Relaxed surfaces of Ca2MgPt7P3 (I-4m2)

Miller indices refer to the conventional cell with roughly a = 4.1 Å, c = 26.9 Å. A slab's termination, or an adsorbate's site, needn't be the most stable one. Unless it was free, the lattice is the bulk crystal's, which may come from another functional.

A (116) slab with CO added as an adsorbate (1 C, 16 Ca, 8 Mg, 1 O, 24 P and 56 Pt atoms), relaxed in RPBE with the first 52 atoms held:
106
Lattice="11.5853 0 0 0 16.1293 0 0 0 23.6378" pbc="T T F"
Pt 0.255 3.927 6.24
Pt 6.048 3.927 6.24
P 5.742 14.141 6.394
P 11.535 14.141 6.394
P 1.333 1.92 6.617
P 7.126 1.92 6.617
Ca 3.002 4.785 6.728
Ca 8.795 4.785 6.728
Ca 2.863 15.25 6.829
Ca 8.656 15.25 6.829
Mg 5.79 9.965 7.023
Mg 11.583 9.965 7.023
Pt 4.326 12.436 7.028
Pt 10.119 12.436 7.028
Pt 1.418 12.484 7.065
Pt 7.21 12.484 7.065
Pt 1.529 7.632 7.164
Pt 4.253 7.645 7.165
Pt 7.321 7.632 7.164
Pt 10.046 7.645 7.165
Pt 2.88 9.988 7.166
Pt 8.673 9.988 7.166
Pt 5.752 0.142 7.266
Pt 11.545 0.142 7.266
P 0 5.882 7.372
P 5.793 5.882 7.372
Pt 2.873 2.043 8.405
Pt 8.666 2.043 8.405
P 2.897 12.713 8.904
P 8.689 12.713 8.904
Ca 5.778 2.974 9.122
Ca 11.571 2.974 9.122
P 4.344 0.292 9.17
P 10.136 0.292 9.17
Pt 1.439 5.826 9.358
Pt 4.363 5.822 9.359
Pt 7.231 5.826 9.358
Pt 10.155 5.822 9.359
Pt 1.435 10.865 9.433
Pt 4.366 10.897 9.439
Pt 7.228 10.865 9.433
Pt 10.159 10.897 9.439
Mg 2.899 8.372 9.463
Pt 5.791 8.386 9.462
Mg 8.692 8.372 9.463
Pt 11.583 8.386 9.462
Ca 5.784 13.736 9.499
Ca 11.577 13.736 9.499
P 2.901 3.951 9.776
P 8.693 3.951 9.776
Pt 2.883 14.732 10.06
Pt 8.676 14.732 10.06
Pt 5.783 0.365 11.077
Pt 11.572 0.362 11.077
P 0.009 11.148 11.356
P 5.796 11.158 11.356
Ca 2.892 1.362 11.638
Ca 8.685 1.359 11.638
Pt 1.452 4.221 11.718
Pt 4.325 4.231 11.7
Pt 7.274 4.195 11.695
Pt 10.142 4.249 11.723
Mg 0.005 6.723 11.703
Pt 2.876 6.713 11.685
Mg 5.79 6.728 11.675
Pt 8.694 6.71 11.675
Pt 1.458 9.231 11.794
Pt 4.34 9.268 11.771
Pt 7.255 9.281 11.77
Pt 10.137 9.26 11.778
Ca 2.883 12.123 12.007
Ca 8.681 12.125 12.01
P 1.453 14.812 11.97
P 7.245 14.809 11.967
P 0.008 2.379 12.233
P 5.801 2.383 12.232
Pt 5.773 13.062 12.726
Pt 11.567 13.065 12.724
P 2.916 9.243 13.75
P 8.657 9.245 13.745
Pt 2.86 14.96 13.868
Pt 8.66 14.96 13.865
Pt 5.783 5.109 13.958
Pt 4.416 7.465 13.986
Pt 7.136 7.458 13.97
Pt 10.16 7.496 13.981
Pt 4.326 2.607 14.073
Pt 10.114 2.63 14.083
Pt 1.442 2.655 14.109
Pt 7.23 2.657 14.111
Mg 2.951 5.095 14.06
Mg 8.652 5.127 14.11
Pt 11.532 5.1 14.124
Pt 1.378 7.467 14.076
Ca 5.771 15.975 14.316
Ca 11.56 15.98 14.316
Ca 5.889 10.319 14.409
Ca 0.108 10.369 14.397
P 4.241 13.19 14.519
P 10.03 13.181 14.516
P 8.657 0.958 14.738
P 2.856 0.955 14.759
Pt 3.147 11.197 14.889
Pt 8.936 11.184 14.895
C 0.504 6.404 15.583
O 0.456 6.43 16.77

A (116) slab with CO added as an adsorbate (1 C, 16 Ca, 8 Mg, 1 O, 24 P and 56 Pt atoms), relaxed in RPBE with the first 52 atoms held:
106
Lattice="11.5853 0 0 0 16.1293 0 0 0 23.6378" pbc="T T F"
Pt 0.255 3.927 6.24
Pt 6.048 3.927 6.24
P 5.742 14.141 6.394
P 11.535 14.141 6.394
P 1.333 1.92 6.617
P 7.126 1.92 6.617
Ca 3.002 4.785 6.728
Ca 8.795 4.785 6.728
Ca 2.863 15.25 6.829
Ca 8.656 15.25 6.829
Mg 5.79 9.965 7.023
Mg 11.583 9.965 7.023
Pt 4.326 12.436 7.028
Pt 10.119 12.436 7.028
Pt 1.418 12.484 7.065
Pt 7.21 12.484 7.065
Pt 1.529 7.632 7.164
Pt 4.253 7.645 7.165
Pt 7.321 7.632 7.164
Pt 10.046 7.645 7.165
Pt 2.88 9.988 7.166
Pt 8.673 9.988 7.166
Pt 5.752 0.142 7.266
Pt 11.545 0.142 7.266
P 0 5.882 7.372
P 5.793 5.882 7.372
Pt 2.873 2.043 8.405
Pt 8.666 2.043 8.405
P 2.897 12.713 8.904
P 8.689 12.713 8.904
Ca 5.778 2.974 9.122
Ca 11.571 2.974 9.122
P 4.344 0.292 9.17
P 10.136 0.292 9.17
Pt 1.439 5.826 9.358
Pt 4.363 5.822 9.359
Pt 7.231 5.826 9.358
Pt 10.155 5.822 9.359
Pt 1.435 10.865 9.433
Pt 4.366 10.897 9.439
Pt 7.228 10.865 9.433
Pt 10.159 10.897 9.439
Mg 2.899 8.372 9.463
Pt 5.791 8.386 9.462
Mg 8.692 8.372 9.463
Pt 11.583 8.386 9.462
Ca 5.784 13.736 9.499
Ca 11.577 13.736 9.499
P 2.901 3.951 9.776
P 8.693 3.951 9.776
Pt 2.883 14.732 10.06
Pt 8.676 14.732 10.06
Pt 5.782 0.359 11.074
Pt 11.571 0.371 11.077
P 0.002 11.153 11.356
P 5.795 11.151 11.359
Ca 2.882 1.369 11.628
Ca 8.686 1.364 11.632
Pt 4.321 4.223 11.703
Pt 7.277 4.19 11.695
Pt 1.435 4.252 11.747
Mg 0 6.734 11.671
Pt 2.9 6.713 11.673
Mg 5.797 6.72 11.674
Pt 8.683 6.713 11.675
Pt 10.16 4.285 11.761
Pt 1.463 9.277 11.777
Pt 4.338 9.267 11.774
Pt 7.255 9.274 11.773
Pt 10.127 9.274 11.774
Ca 2.883 12.119 12.011
Ca 8.674 12.118 12.014
P 1.448 14.81 11.962
P 7.24 14.8 11.965
P 5.798 2.38 12.22
P 11.584 2.389 12.249
Pt 5.77 13.054 12.733
Pt 11.565 13.06 12.727
P 2.909 9.215 13.75
P 8.668 9.22 13.752
Pt 1.366 7.461 13.947
Pt 2.859 14.926 13.865
Pt 8.646 14.925 13.868
Pt 5.776 5.096 13.963
Pt 7.146 7.443 13.975
Pt 4.424 7.453 13.976
Pt 10.199 7.48 13.953
Pt 1.453 2.621 14.105
Pt 4.324 2.591 14.066
Pt 7.211 2.637 14.109
Pt 10.088 2.571 14.081
Mg 2.923 5.107 14.084
Mg 8.65 5.108 14.084
Pt 11.558 5.054 14.236
Ca 5.759 15.956 14.312
Ca 11.553 15.962 14.309
Ca 0.106 10.33 14.394
Ca 5.894 10.302 14.408
P 4.234 13.156 14.523
P 10.036 13.163 14.525
P 2.865 0.923 14.732
P 8.621 0.92 14.735
Pt 3.149 11.156 14.903
Pt 8.939 11.163 14.894
C 0.002 5.278 16.085
O 0.008 5.408 17.24

A (116) slab (8 Ca, 4 Mg, 12 P and 28 Pt atoms), relaxed in r2SCAN:
52
Lattice="5.7005 0 0 0 15.9315 0 0 0 23.509" pbc="T T F"
Pt 0.226 3.92 7.494
P 5.66 14.016 7.659
P 1.323 1.95 7.849
Ca 2.939 4.783 7.954
Ca 2.829 15.11 8.049
Mg 5.697 9.89 8.237
Pt 4.264 12.326 8.272
Pt 1.399 12.371 8.309
Pt 1.497 7.594 8.406
Pt 4.181 7.608 8.408
Pt 2.832 9.915 8.407
Pt 5.675 0.192 8.502
P 5.691 5.854 8.601
Pt 2.836 2.077 9.623
P 2.854 12.62 10.123
Ca 5.688 3.004 10.33
P 4.281 0.346 10.372
Pt 1.411 5.817 10.565
Pt 4.288 5.817 10.566
Pt 1.411 10.785 10.634
Pt 4.297 10.816 10.638
Mg 2.848 8.327 10.669
Pt 5.693 8.341 10.662
Ca 5.697 13.618 10.711
P 2.854 3.961 10.965
Pt 2.845 14.613 11.252
Pt 5.695 0.423 12.257
P 0.004 11.074 12.544
Ca 2.846 1.417 12.798
Pt 2.843 6.694 12.847
Mg 5.699 6.708 12.84
Pt 1.447 4.22 12.871
Pt 4.262 4.25 12.875
Pt 1.437 9.218 12.943
Pt 4.262 9.219 12.944
P 1.431 14.69 13.137
Ca 2.838 12.031 13.179
P 0.003 2.416 13.386
Pt 5.686 12.958 13.886
P 2.841 9.181 14.908
Pt 2.825 14.844 15.007
Pt 5.683 5.12 15.102
Pt 1.33 7.428 15.101
Pt 4.347 7.442 15.103
Pt 1.414 2.71 15.237
Pt 4.249 2.665 15.2
Mg 2.847 5.145 15.272
Ca 5.679 15.857 15.46
Ca 0.089 10.252 15.556
P 4.174 13.085 15.66
P 2.809 1.019 15.85
Pt 3.076 11.115 16.015

A (116) slab with O added as an adsorbate (16 Ca, 8 Mg, 1 O, 24 P and 56 Pt atoms), relaxed in r2SCAN with the first 52 atoms held:
105
Lattice="11.401 0 0 0 15.9315 0 0 0 23.509" pbc="T T F"
Pt 0.226 3.92 6.244
Pt 5.927 3.92 6.244
P 5.66 14.016 6.409
P 11.36 14.016 6.409
P 1.323 1.95 6.599
P 7.024 1.95 6.599
Ca 2.939 4.783 6.704
Ca 8.64 4.783 6.704
Ca 2.829 15.11 6.799
Ca 8.529 15.11 6.799
Mg 5.697 9.89 6.987
Mg 11.398 9.89 6.987
Pt 4.264 12.326 7.022
Pt 9.965 12.326 7.022
Pt 1.399 12.371 7.059
Pt 7.1 12.371 7.059
Pt 1.497 7.594 7.156
Pt 4.181 7.608 7.158
Pt 7.197 7.594 7.156
Pt 9.881 7.608 7.158
Pt 2.832 9.915 7.157
Pt 8.533 9.915 7.157
Pt 5.675 0.192 7.252
Pt 11.376 0.192 7.252
P 5.691 5.854 7.351
P 11.392 5.854 7.351
Pt 2.836 2.077 8.373
Pt 8.536 2.077 8.373
P 2.854 12.62 8.873
P 8.554 12.62 8.873
P 4.281 0.346 9.122
P 9.981 0.346 9.122
Ca 5.688 3.004 9.08
Ca 11.389 3.004 9.08
Pt 1.411 5.817 9.315
Pt 4.288 5.817 9.316
Pt 7.112 5.817 9.315
Pt 9.988 5.817 9.316
Mg 2.848 8.327 9.419
Pt 5.693 8.341 9.412
Mg 8.549 8.327 9.419
Pt 11.394 8.341 9.412
Pt 1.411 10.785 9.384
Pt 4.297 10.816 9.388
Pt 7.112 10.785 9.384
Pt 9.998 10.816 9.388
Ca 5.697 13.618 9.461
Ca 11.397 13.618 9.461
P 2.854 3.961 9.715
P 8.555 3.961 9.715
Pt 2.845 14.613 10.002
Pt 8.545 14.613 10.002
Pt 5.678 0.432 11.008
Pt 0.015 0.456 10.994
P 0.002 11.071 11.303
P 5.704 11.069 11.294
Ca 8.565 1.417 11.547
Ca 2.859 1.431 11.558
Pt 1.459 4.226 11.629
Pt 7.165 4.219 11.624
Pt 9.977 4.245 11.624
Pt 4.275 4.254 11.625
Mg 0.002 6.711 11.592
Pt 2.846 6.698 11.599
Mg 5.707 6.71 11.59
Pt 8.551 6.695 11.601
Pt 1.44 9.22 11.696
Pt 4.261 9.22 11.694
Pt 7.143 9.221 11.701
Pt 9.96 9.218 11.694
P 7.097 14.676 11.843
Ca 2.826 12.045 11.928
Ca 8.545 12.03 11.903
P 1.42 14.728 11.908
P 5.725 2.422 12.138
P 0.031 2.416 12.157
Pt 5.697 12.943 12.648
Pt 11.321 13.009 12.56
P 2.85 9.175 13.663
P 8.551 9.22 13.683
Pt 2.858 14.854 13.736
Pt 8.507 14.892 13.681
Pt 11.392 5.131 13.849
Pt 4.368 7.437 13.849
Pt 5.711 5.12 13.855
Pt 1.334 7.431 13.855
Pt 7.06 7.432 13.853
Pt 10.046 7.455 13.859
Pt 1.443 2.715 14.005
Pt 4.291 2.673 13.959
Pt 7.161 2.692 13.993
Pt 9.991 2.659 13.962
Mg 2.862 5.144 14.021
Mg 8.57 5.134 14.022
Ca 5.701 15.853 14.231
Ca 0.081 10.243 14.302
Ca 5.786 10.246 14.313
P 4.167 13.078 14.408
P 9.94 13.234 14.503
Ca 0.052 15.758 14.534
P 2.853 1.027 14.597
P 8.569 1.011 14.626
Pt 8.789 11.267 14.664
Pt 3.065 11.113 14.764
O 10.907 13.813 15.577

A (116) slab with O added as an adsorbate (16 Ca, 8 Mg, 1 O, 24 P and 56 Pt atoms), relaxed in r2SCAN with the first 52 atoms held:
105
Lattice="11.401 0 0 0 15.9315 0 0 0 23.509" pbc="T T F"
Pt 0.226 3.92 6.244
Pt 5.927 3.92 6.244
P 5.66 14.016 6.409
P 11.36 14.016 6.409
P 1.323 1.95 6.599
P 7.024 1.95 6.599
Ca 2.939 4.783 6.704
Ca 8.64 4.783 6.704
Ca 2.829 15.11 6.799
Ca 8.529 15.11 6.799
Mg 5.697 9.89 6.987
Mg 11.398 9.89 6.987
Pt 4.264 12.326 7.022
Pt 9.965 12.326 7.022
Pt 1.399 12.371 7.059
Pt 7.1 12.371 7.059
Pt 1.497 7.594 7.156
Pt 4.181 7.608 7.158
Pt 7.197 7.594 7.156
Pt 9.881 7.608 7.158
Pt 2.832 9.915 7.157
Pt 8.533 9.915 7.157
Pt 5.675 0.192 7.252
Pt 11.376 0.192 7.252
P 5.691 5.854 7.351
P 11.392 5.854 7.351
Pt 2.836 2.077 8.373
Pt 8.536 2.077 8.373
P 2.854 12.62 8.873
P 8.554 12.62 8.873
P 4.281 0.346 9.122
P 9.981 0.346 9.122
Ca 5.688 3.004 9.08
Ca 11.389 3.004 9.08
Pt 1.411 5.817 9.315
Pt 4.288 5.817 9.316
Pt 7.112 5.817 9.315
Pt 9.988 5.817 9.316
Mg 2.848 8.327 9.419
Pt 5.693 8.341 9.412
Mg 8.549 8.327 9.419
Pt 11.394 8.341 9.412
Pt 1.411 10.785 9.384
Pt 4.297 10.816 9.388
Pt 7.112 10.785 9.384
Pt 9.998 10.816 9.388
Ca 5.697 13.618 9.461
Ca 11.397 13.618 9.461
P 2.854 3.961 9.715
P 8.555 3.961 9.715
Pt 2.845 14.613 10.002
Pt 8.545 14.613 10.002
Pt 5.699 0.413 11.015
Pt 11.389 0.43 11.009
P 0.006 11.07 11.292
P 5.697 11.077 11.29
Ca 2.847 1.42 11.548
Ca 8.544 1.415 11.551
Pt 1.446 4.223 11.62
Pt 4.259 4.249 11.626
Pt 7.143 4.22 11.62
Pt 9.957 4.251 11.629
Pt 2.833 6.699 11.6
Mg 5.684 6.7 11.588
Pt 8.546 6.693 11.596
Mg 11.394 6.712 11.597
Pt 1.43 9.23 11.707
Pt 4.25 9.224 11.698
Pt 7.118 9.202 11.669
Pt 9.963 9.223 11.694
Ca 2.844 12.041 11.927
Ca 8.522 11.995 11.947
P 1.436 14.708 11.882
P 7.146 14.676 11.903
P 0.004 2.425 12.141
P 5.705 2.41 12.138
Pt 5.688 12.952 12.646
Pt 11.392 12.986 12.617
P 8.496 9.164 13.603
P 2.828 9.188 13.668
Pt 7.013 7.413 13.842
Pt 8.507 14.793 13.839
Pt 2.818 14.85 13.759
Pt 4.244 2.664 13.947
Pt 5.672 5.112 13.858
Pt 11.371 5.135 13.857
Pt 1.309 7.45 13.859
Pt 4.329 7.438 13.854
Pt 10.033 7.463 13.868
Pt 1.411 2.724 13.994
Pt 7.116 2.699 13.984
Pt 9.944 2.67 13.952
Mg 8.543 5.147 14.029
Mg 2.828 5.156 14.026
Ca 5.67 15.859 14.22
Ca 11.39 15.916 14.186
Ca 5.78 10.234 14.301
P 9.928 13.103 14.336
Ca 0.122 10.412 14.446
P 4.178 13.102 14.426
P 2.804 1.027 14.608
P 8.516 1.017 14.619
Pt 8.723 10.973 14.8
Pt 3.081 11.127 14.765
O 10.323 12.313 15.654

A (116) slab with OH added as an adsorbate (16 Ca, 1 H, 8 Mg, 1 O, 24 P and 56 Pt atoms), relaxed in r2SCAN with the first 52 atoms held:
106
Lattice="11.401 0 0 0 15.9315 0 0 0 23.509" pbc="T T F"
Pt 0.226 3.92 6.244
Pt 5.927 3.92 6.244
P 5.66 14.016 6.409
P 11.36 14.016 6.409
P 1.323 1.95 6.599
P 7.024 1.95 6.599
Ca 2.939 4.783 6.704
Ca 8.64 4.783 6.704
Ca 2.829 15.11 6.799
Ca 8.529 15.11 6.799
Mg 5.697 9.89 6.987
Mg 11.398 9.89 6.987
Pt 4.264 12.326 7.022
Pt 9.965 12.326 7.022
Pt 1.399 12.371 7.059
Pt 7.1 12.371 7.059
Pt 1.497 7.594 7.156
Pt 4.181 7.608 7.158
Pt 7.197 7.594 7.156
Pt 9.881 7.608 7.158
Pt 2.832 9.915 7.157
Pt 8.533 9.915 7.157
Pt 5.675 0.192 7.252
Pt 11.376 0.192 7.252
P 5.691 5.854 7.351
P 11.392 5.854 7.351
Pt 2.836 2.077 8.373
Pt 8.536 2.077 8.373
P 2.854 12.62 8.873
P 8.554 12.62 8.873
P 4.281 0.346 9.122
P 9.981 0.346 9.122
Ca 5.688 3.004 9.08
Ca 11.389 3.004 9.08
Pt 1.411 5.817 9.315
Pt 4.288 5.817 9.316
Pt 7.112 5.817 9.315
Pt 9.988 5.817 9.316
Mg 2.848 8.327 9.419
Pt 5.693 8.341 9.412
Mg 8.549 8.327 9.419
Pt 11.394 8.341 9.412
Pt 1.411 10.785 9.384
Pt 4.297 10.816 9.388
Pt 7.112 10.785 9.384
Pt 9.998 10.816 9.388
Ca 5.697 13.618 9.461
Ca 11.397 13.618 9.461
P 2.854 3.961 9.715
P 8.555 3.961 9.715
Pt 2.845 14.613 10.002
Pt 8.545 14.613 10.002
Pt 0.002 0.413 11.014
Pt 5.709 0.444 10.996
P 5.703 11.072 11.298
P 11.394 11.074 11.309
Ca 2.853 1.409 11.548
Ca 8.557 1.424 11.549
Pt 1.455 4.215 11.623
Pt 4.264 4.247 11.622
Pt 7.149 4.223 11.623
Pt 9.966 4.25 11.625
Mg 0.007 6.711 11.592
Pt 2.85 6.698 11.597
Mg 5.696 6.707 11.596
Pt 8.542 6.693 11.6
Pt 1.426 9.237 11.705
Pt 4.27 9.211 11.676
Pt 7.14 9.21 11.685
Pt 9.957 9.223 11.696
Ca 2.823 12.007 11.929
Ca 8.531 12.033 11.92
P 1.432 14.667 11.881
P 7.127 14.705 11.877
P 0.011 2.412 12.138
P 5.707 2.422 12.144
Pt 5.706 12.972 12.599
Pt 11.373 12.958 12.637
P 2.878 9.256 13.615
P 8.525 9.181 13.654
Pt 2.842 14.776 13.746
Pt 8.532 14.855 13.738
Pt 0.008 5.129 13.847
Pt 10.056 7.442 13.843
Pt 1.365 7.453 13.845
Pt 5.666 5.129 13.852
Pt 7.025 7.428 13.855
Pt 4.338 7.466 13.871
Pt 4.252 2.644 13.954
Pt 1.436 2.679 13.983
Pt 7.118 2.719 13.993
Pt 9.966 2.671 13.955
Mg 2.85 5.141 14.025
Mg 8.552 5.147 14.02
Ca 5.676 15.836 14.209
Ca 11.396 15.848 14.224
Ca 5.724 10.286 14.306
P 4.159 12.91 14.343
P 9.848 13.08 14.399
Ca 0.032 10.193 14.54
P 2.831 0.962 14.586
P 8.517 1.026 14.589
Pt 8.699 11.131 14.738
Pt 2.918 11.131 14.925
O 1.335 10.499 16.238
H 1.659 10.221 17.095

A (116) slab with OH added as an adsorbate (16 Ca, 1 H, 8 Mg, 1 O, 24 P and 56 Pt atoms), relaxed in r2SCAN with the first 52 atoms held:
106
Lattice="11.401 0 0 0 15.9315 0 0 0 23.509" pbc="T T F"
Pt 0.226 3.92 6.244
Pt 5.927 3.92 6.244
P 5.66 14.016 6.409
P 11.36 14.016 6.409
P 1.323 1.95 6.599
P 7.024 1.95 6.599
Ca 2.939 4.783 6.704
Ca 8.64 4.783 6.704
Ca 2.829 15.11 6.799
Ca 8.529 15.11 6.799
Mg 5.697 9.89 6.987
Mg 11.398 9.89 6.987
Pt 4.264 12.326 7.022
Pt 9.965 12.326 7.022
Pt 1.399 12.371 7.059
Pt 7.1 12.371 7.059
Pt 1.497 7.594 7.156
Pt 4.181 7.608 7.158
Pt 7.197 7.594 7.156
Pt 9.881 7.608 7.158
Pt 2.832 9.915 7.157
Pt 8.533 9.915 7.157
Pt 5.675 0.192 7.252
Pt 11.376 0.192 7.252
P 5.691 5.854 7.351
P 11.392 5.854 7.351
Pt 2.836 2.077 8.373
Pt 8.536 2.077 8.373
P 2.854 12.62 8.873
P 8.554 12.62 8.873
P 4.281 0.346 9.122
P 9.981 0.346 9.122
Ca 5.688 3.004 9.08
Ca 11.389 3.004 9.08
Pt 1.411 5.817 9.315
Pt 4.288 5.817 9.316
Pt 7.112 5.817 9.315
Pt 9.988 5.817 9.316
Mg 2.848 8.327 9.419
Pt 5.693 8.341 9.412
Mg 8.549 8.327 9.419
Pt 11.394 8.341 9.412
Pt 1.411 10.785 9.384
Pt 4.297 10.816 9.388
Pt 7.112 10.785 9.384
Pt 9.998 10.816 9.388
Ca 5.697 13.618 9.461
Ca 11.397 13.618 9.461
P 2.854 3.961 9.715
P 8.555 3.961 9.715
Pt 2.845 14.613 10.002
Pt 8.545 14.613 10.002
Pt 5.706 0.446 11.002
Pt 11.383 0.425 11.008
P 0.009 11.077 11.295
P 5.715 11.074 11.294
Ca 2.853 1.412 11.546
Ca 8.549 1.427 11.55
Pt 1.452 4.218 11.619
Pt 7.154 4.227 11.627
Pt 4.266 4.252 11.625
Pt 9.97 4.254 11.627
Mg 0.003 6.71 11.591
Pt 2.845 6.697 11.599
Mg 5.699 6.71 11.59
Pt 8.55 6.696 11.597
Pt 1.444 9.227 11.701
Pt 4.262 9.219 11.691
Pt 7.146 9.211 11.685
Pt 9.968 9.224 11.695
Ca 2.86 12.036 11.922
Ca 8.535 12.037 11.926
P 1.417 14.691 11.871
P 7.116 14.708 11.892
P 0.014 2.411 12.135
P 5.712 2.422 12.15
Pt 5.684 12.968 12.636
Pt 11.395 12.955 12.648
P 2.845 9.218 13.681
P 8.548 9.176 13.656
Pt 8.53 14.844 13.742
Pt 2.811 14.851 13.739
Pt 1.349 7.436 13.85
Pt 7.037 7.419 13.848
Pt 5.683 5.127 13.851
Pt 11.395 5.124 13.856
Pt 4.341 7.449 13.853
Pt 10.061 7.443 13.853
Pt 1.427 2.707 13.987
Pt 4.255 2.668 13.954
Pt 7.128 2.721 13.995
Pt 9.967 2.67 13.953
Mg 2.853 5.141 14.028
Mg 8.558 5.145 14.026
Ca 11.387 15.855 14.216
Ca 5.791 10.19 14.273
Ca 0.109 10.265 14.317
Ca 5.695 15.858 14.311
P 9.869 13.085 14.42
P 4.262 13.201 14.504
P 2.821 1.02 14.596
P 8.527 1.022 14.587
Pt 3.149 11.218 14.717
Pt 8.769 11.117 14.757
O 5.217 13.983 15.753
H 5.988 13.444 15.976

A (116) slab with OH added as an adsorbate (16 Ca, 1 H, 8 Mg, 1 O, 24 P and 56 Pt atoms), relaxed in r2SCAN with the first 52 atoms held:
106
Lattice="11.401 0 0 0 15.9315 0 0 0 23.509" pbc="T T F"
Pt 0.226 3.92 6.244
Pt 5.927 3.92 6.244
P 5.66 14.016 6.409
P 11.36 14.016 6.409
P 1.323 1.95 6.599
P 7.024 1.95 6.599
Ca 2.939 4.783 6.704
Ca 8.64 4.783 6.704
Ca 2.829 15.11 6.799
Ca 8.529 15.11 6.799
Mg 5.697 9.89 6.987
Mg 11.398 9.89 6.987
Pt 4.264 12.326 7.022
Pt 9.965 12.326 7.022
Pt 1.399 12.371 7.059
Pt 7.1 12.371 7.059
Pt 1.497 7.594 7.156
Pt 4.181 7.608 7.158
Pt 7.197 7.594 7.156
Pt 9.881 7.608 7.158
Pt 2.832 9.915 7.157
Pt 8.533 9.915 7.157
Pt 5.675 0.192 7.252
Pt 11.376 0.192 7.252
P 5.691 5.854 7.351
P 11.392 5.854 7.351
Pt 2.836 2.077 8.373
Pt 8.536 2.077 8.373
P 2.854 12.62 8.873
P 8.554 12.62 8.873
P 4.281 0.346 9.122
P 9.981 0.346 9.122
Ca 5.688 3.004 9.08
Ca 11.389 3.004 9.08
Pt 1.411 5.817 9.315
Pt 4.288 5.817 9.316
Pt 7.112 5.817 9.315
Pt 9.988 5.817 9.316
Mg 2.848 8.327 9.419
Pt 5.693 8.341 9.412
Mg 8.549 8.327 9.419
Pt 11.394 8.341 9.412
Pt 1.411 10.785 9.384
Pt 4.297 10.816 9.388
Pt 7.112 10.785 9.384
Pt 9.998 10.816 9.388
Ca 5.697 13.618 9.461
Ca 11.397 13.618 9.461
P 2.854 3.961 9.715
P 8.555 3.961 9.715
Pt 2.845 14.613 10.002
Pt 8.545 14.613 10.002
Pt 5.695 0.41 11.005
Pt 11.398 0.418 11.006
P 0.004 11.077 11.287
P 5.704 11.067 11.307
Ca 2.847 1.414 11.546
Ca 8.548 1.414 11.544
Pt 1.441 4.213 11.612
Pt 4.264 4.234 11.62
Pt 7.139 4.207 11.616
Pt 9.963 4.245 11.621
Pt 2.884 6.676 11.628
Mg 5.695 6.71 11.6
Pt 8.495 6.675 11.631
Mg 11.399 6.702 11.584
Pt 1.435 9.215 11.682
Pt 4.26 9.216 11.69
Pt 7.133 9.216 11.691
Pt 9.965 9.217 11.683
Ca 2.846 12.033 11.922
Ca 8.536 12.027 11.928
P 1.434 14.687 11.888
P 7.135 14.684 11.888
P 0.004 2.409 12.137
P 5.703 2.394 12.137
Pt 5.691 12.957 12.633
Pt 11.393 12.954 12.629
P 2.82 9.197 13.627
P 8.565 9.199 13.624
Pt 5.677 5.078 13.829
Pt 11.385 5.114 13.849
Pt 1.322 7.427 13.85
Pt 4.286 7.407 13.85
Pt 7.097 7.387 13.846
Pt 10.062 7.444 13.848
Pt 2.832 14.83 13.759
Pt 8.53 14.833 13.755
Pt 9.951 2.654 13.95
Pt 4.249 2.647 13.953
Pt 1.411 2.698 13.986
Pt 7.116 2.692 13.984
Mg 2.835 5.124 14.008
Mg 8.562 5.124 14.007
Ca 5.681 15.849 14.213
Ca 11.382 15.848 14.211
Ca 0.091 10.242 14.307
Ca 5.8 10.214 14.44
P 4.189 13.077 14.414
P 9.887 13.086 14.403
P 2.805 1.005 14.6
P 8.513 1.007 14.6
Pt 3.047 11.125 14.738
Pt 8.795 11.116 14.76
O 5.738 8.25 15.483
H 5.725 7.641 16.222
